Relaxed surfaces of ZnV4Ge3 (I4/mcm)

Miller indices refer to the conventional cell with roughly a = 9.6 Å, c = 4.8 Å. A slab's termination, or an adsorbate's site, needn't be the most stable one. Unless it was free, the lattice is the bulk crystal's, which may come from another functional.

A (101) slab (12 Ge, 16 V and 4 Zn atoms, net moment 1.9 μB), relaxed in r2SCAN with the first 14 atoms held:
32
Lattice="7.2799 0 0 0.8035 7.2354 0 0 0 22.5539" pbc="T T F"
Ge 4.845 6.529 9.84
V 2.759 1.468 10.087
Ge 0.402 0.36 10.195
Zn 4.443 3.977 10.195
V 7.124 5.375 10.302
Ge 1.863 3.86 10.549
V 5.324 1.183 10.944
V 2.759 6.053 11.61
Ge 6.221 3.376 12.005
V 0.96 1.861 12.251
Zn 3.64 3.258 12.359
Ge 7.682 6.876 12.359
V 5.324 5.768 12.467
Ge 3.238 0.706 12.713
V 3.457 0.207 7.545
Ge 1.152 1.109 7.725
Zn 5.092 4.832 7.761
Ge 7.717 4.752 7.811
V 2.501 3.214 8.125
Ge 4.876 2.178 8.27
V 6.91 7.092 8.304
V 2.515 5.906 8.813
V 7.13 2.724 9.412
V 0.953 4.511 13.141
V 5.568 1.33 13.741
V 1.174 0.144 14.25
Ge 3.208 5.058 14.284
V 5.582 4.021 14.429
Ge 0.367 2.483 14.743
Zn 2.992 2.404 14.793
Ge 6.931 6.126 14.829
V 4.626 7.028 15.009

A (101) slab with H added as an adsorbate (12 Ge, 1 H, 16 V and 4 Zn atoms, net moment 2.7 μB), relaxed in r2SCAN with the first 17 atoms held:
33
Lattice="7.2799 0 0 0.8035 7.2354 0 0 0 22.5539" pbc="T T F"
V 3.457 0.207 6.295
Ge 1.152 1.109 6.475
Zn 5.092 4.832 6.511
Ge 7.717 4.752 6.561
V 2.501 3.214 6.875
Ge 4.876 2.178 7.02
V 6.91 7.092 7.054
V 2.515 5.906 7.563
V 7.13 2.724 8.162
Ge 4.845 6.529 8.59
V 2.759 1.468 8.837
Ge 0.402 0.36 8.945
Zn 4.443 3.977 8.945
V 7.124 5.375 9.052
Ge 1.863 3.86 9.299
V 5.324 1.183 9.694
V 2.759 6.053 10.36
Ge 6.249 3.391 10.71
V 0.99 1.849 10.894
Zn 3.621 3.291 11.178
V 5.376 5.787 11.244
Ge 7.661 6.859 11.18
Ge 3.265 0.743 11.409
V 0.96 4.513 11.914
V 5.568 1.35 12.51
Ge 3.216 5.037 12.988
V 1.223 0.157 13.072
V 5.605 4.049 13.164
Ge 0.398 2.496 13.415
Zn 3.08 2.422 13.555
Ge 6.946 6.16 13.616
V 4.571 6.995 13.761
H 2.203 0.119 14.551

A (101) slab with N added as an adsorbate (12 Ge, 1 N, 16 V and 4 Zn atoms, net moment 1 μB), relaxed in r2SCAN with the first 17 atoms held:
33
Lattice="7.2799 0 0 0.8035 7.2354 0 0 0 22.5539" pbc="T T F"
V 3.457 0.207 6.295
Ge 1.152 1.109 6.475
Zn 5.092 4.832 6.511
Ge 7.717 4.752 6.561
V 2.501 3.214 6.875
Ge 4.876 2.178 7.02
V 6.91 7.092 7.054
V 2.515 5.906 7.563
V 7.13 2.724 8.162
Ge 4.845 6.529 8.59
V 2.759 1.468 8.837
Ge 0.402 0.36 8.945
Zn 4.443 3.977 8.945
V 7.124 5.375 9.052
Ge 1.863 3.86 9.299
V 5.324 1.183 9.694
V 2.759 6.053 10.36
Ge 6.224 3.403 10.771
V 0.956 1.838 10.928
Zn 3.557 3.416 11.19
V 5.341 5.779 11.204
Ge 7.653 6.81 11.153
Ge 3.274 0.784 11.364
V 0.987 4.508 11.965
V 5.619 1.332 12.426
V 1.203 0.203 12.949
Ge 3.334 5.307 13.038
V 5.367 3.751 13.379
Ge 0.337 2.484 13.489
Zn 2.69 2.773 13.553
Ge 6.809 6.085 13.558
V 3.928 0.325 13.807
N 4.507 2.075 13.993

A (101) slab (12 Ge, 16 V and 4 Zn atoms, net moment 2 μB), relaxed in r2SCAN with the first 17 atoms held:
32
Lattice="7.2799 0 0 0.8035 7.2354 0 0 0 22.5539" pbc="T T F"
V 3.457 0.207 6.295
Ge 1.152 1.109 6.475
Zn 5.092 4.832 6.511
Ge 7.717 4.752 6.561
V 2.501 3.214 6.875
Ge 4.876 2.178 7.02
V 6.91 7.092 7.054
V 2.515 5.906 7.563
V 7.13 2.724 8.162
Ge 4.845 6.529 8.59
V 2.759 1.468 8.837
Ge 0.402 0.36 8.945
Zn 4.443 3.977 8.945
V 7.124 5.375 9.052
Ge 1.863 3.86 9.299
V 5.324 1.183 9.694
V 2.759 6.053 10.36
Ge 6.245 3.392 10.712
V 0.982 1.835 10.906
Zn 3.617 3.353 11.23
Ge 7.648 6.852 11.161
V 5.364 5.787 11.282
Ge 3.279 0.772 11.373
V 0.97 4.51 11.897
V 5.581 1.363 12.478
V 1.219 0.15 12.956
Ge 3.215 5.074 13.086
V 5.613 4.037 13.176
Ge 0.4 2.477 13.434
Zn 3.009 2.378 13.566
Ge 6.966 6.145 13.615
V 4.649 7.042 13.692
